Relaxed structures: P63/mmc GaSe(0001) on P63mc CdS(11-20)

4 cells of GaSe(0001) on 1 of CdS(11-20), with [1-100] along [0001]; the film is strained by +3.9% and −4.4% in the plane and +0.2% along its normal. The learned potential PET-MAD placed the film on the substrate, for up to three pairs of terminations. DFT then relaxed up to 6 Å on each side of the interface, with the rest of the substrate held and the rest of the film rigid, and the same atoms of each slab alone.

The interface (18 Cd, 24 Ga, 18 S and 24 Se atoms), relaxed in r2SCAN+rVV10:
84
Lattice="6.7608 0 0 0 7.1867 0 0 0 53.76" pbc="T T F"
S 0.743 2.268 6.556
S 4.123 4.918 6.56
Cd 3.047 2.802 7.174
Cd 6.428 4.382 7.174
Cd 6.753 1.165 8.677
Cd 3.371 6.02 8.681
S 4.187 1.238 8.778
S 0.806 5.948 8.777
S 0.809 2.373 10.799
S 4.19 4.813 10.8
Cd 3.357 2.417 10.87
Cd 6.738 4.767 10.87
Cd 0.003 1.198 12.896
S 4.223 1.198 12.896
S 0.842 5.989 12.896
Cd 3.383 5.989 12.896
S 0.842 2.396 14.971
Cd 3.383 2.396 14.971
Cd 0.003 4.791 14.971
S 4.223 4.791 14.971
Cd 0.003 1.198 17.045
S 4.223 1.198 17.045
S 0.842 5.989 17.045
Cd 3.383 5.989 17.045
S 0.831 2.377 19.128
Cd 3.375 2.414 19.088
S 4.211 4.811 19.129
Cd 6.756 4.774 19.089
Cd 0.007 1.164 21.228
S 4.213 1.239 21.18
S 0.831 5.95 21.181
Cd 3.386 6.026 21.227
Cd 3.118 2.78 22.842
Cd 6.497 4.413 22.848
S 0.783 2.253 23.345
S 4.16 4.941 23.346
Se 6.225 0.904 26.383
Se 2.88 2.713 26.383
Se 6.261 4.521 26.381
Se 2.846 6.329 26.381
Ga 0.655 2.702 27.523
Ga 4.036 4.532 27.522
Ga 4.041 0.913 27.558
Ga 0.662 6.319 27.557
Ga 4.039 0.922 29.98
Ga 0.661 2.717 29.963
Ga 4.042 4.517 29.963
Ga 0.659 6.312 29.979
Se 6.245 0.922 31.131
Se 2.865 2.719 31.131
Se 6.245 4.516 31.131
Se 2.865 6.312 31.131
Se 4.06 0.924 34.404
Se 0.68 2.72 34.404
Se 4.06 4.517 34.404
Se 0.68 6.314 34.404
Ga 6.265 0.923 35.567
Ga 2.884 2.72 35.567
Ga 6.265 4.516 35.567
Ga 2.884 6.313 35.567
Ga 6.268 0.921 38.001
Ga 2.887 2.717 38.001
Ga 6.268 4.514 38.001
Ga 2.887 6.311 38.001
Se 4.063 0.921 39.163
Se 0.682 2.718 39.163
Se 4.063 4.515 39.163
Se 0.682 6.311 39.163
Se 6.244 0.923 42.437
Se 2.863 2.72 42.437
Se 6.244 4.517 42.437
Se 2.863 6.313 42.437
Ga 4.04 0.923 43.597
Ga 0.66 2.719 43.597
Ga 4.04 4.516 43.597
Ga 0.66 6.313 43.597
Ga 4.042 0.921 46.036
Ga 0.661 2.718 46.036
Ga 4.042 4.515 46.036
Ga 0.661 6.311 46.036
Se 6.246 0.922 47.2
Se 2.865 2.719 47.2
Se 6.246 4.516 47.2
Se 2.865 6.312 47.2

The strained slab of P63/mmc GaSe(0001) alone (24 Ga and 24 Se atoms), relaxed in r2SCAN+rVV10:
48
Lattice="6.7608 0 0 0 7.1867 0 0 0 34.56" pbc="T T F"
Se 6.247 0.923 6.865
Se 2.866 2.72 6.865
Se 6.246 4.516 6.865
Se 2.866 6.313 6.865
Ga 4.041 0.922 8.028
Ga 0.66 2.719 8.028
Ga 4.041 4.516 8.028
Ga 0.66 6.311 8.028
Ga 4.047 0.922 10.464
Ga 0.667 2.719 10.465
Ga 4.048 4.515 10.465
Ga 0.667 6.312 10.465
Se 6.25 0.923 11.626
Se 2.87 2.72 11.626
Se 6.25 4.517 11.626
Se 2.87 6.313 11.626
Se 4.066 0.925 14.899
Se 0.685 2.721 14.899
Se 4.066 4.518 14.899
Se 0.685 6.315 14.899
Ga 6.27 0.924 16.062
Ga 2.89 2.72 16.062
Ga 6.27 4.517 16.062
Ga 2.89 6.314 16.062
Ga 6.273 0.922 18.496
Ga 2.893 2.718 18.496
Ga 6.273 4.515 18.496
Ga 2.893 6.312 18.496
Se 4.068 0.922 19.658
Se 0.688 2.719 19.658
Se 4.068 4.516 19.658
Se 0.688 6.312 19.658
Se 6.249 0.924 22.932
Se 2.869 2.721 22.932
Se 6.249 4.518 22.932
Se 2.869 6.314 22.932
Ga 4.046 0.924 24.092
Ga 0.665 2.72 24.092
Ga 4.046 4.517 24.092
Ga 0.665 6.314 24.092
Ga 4.047 0.922 26.531
Ga 0.667 2.719 26.531
Ga 4.047 4.516 26.531
Ga 0.667 6.312 26.531
Se 6.251 0.923 27.695
Se 2.871 2.72 27.695
Se 6.251 4.517 27.695
Se 2.871 6.313 27.695
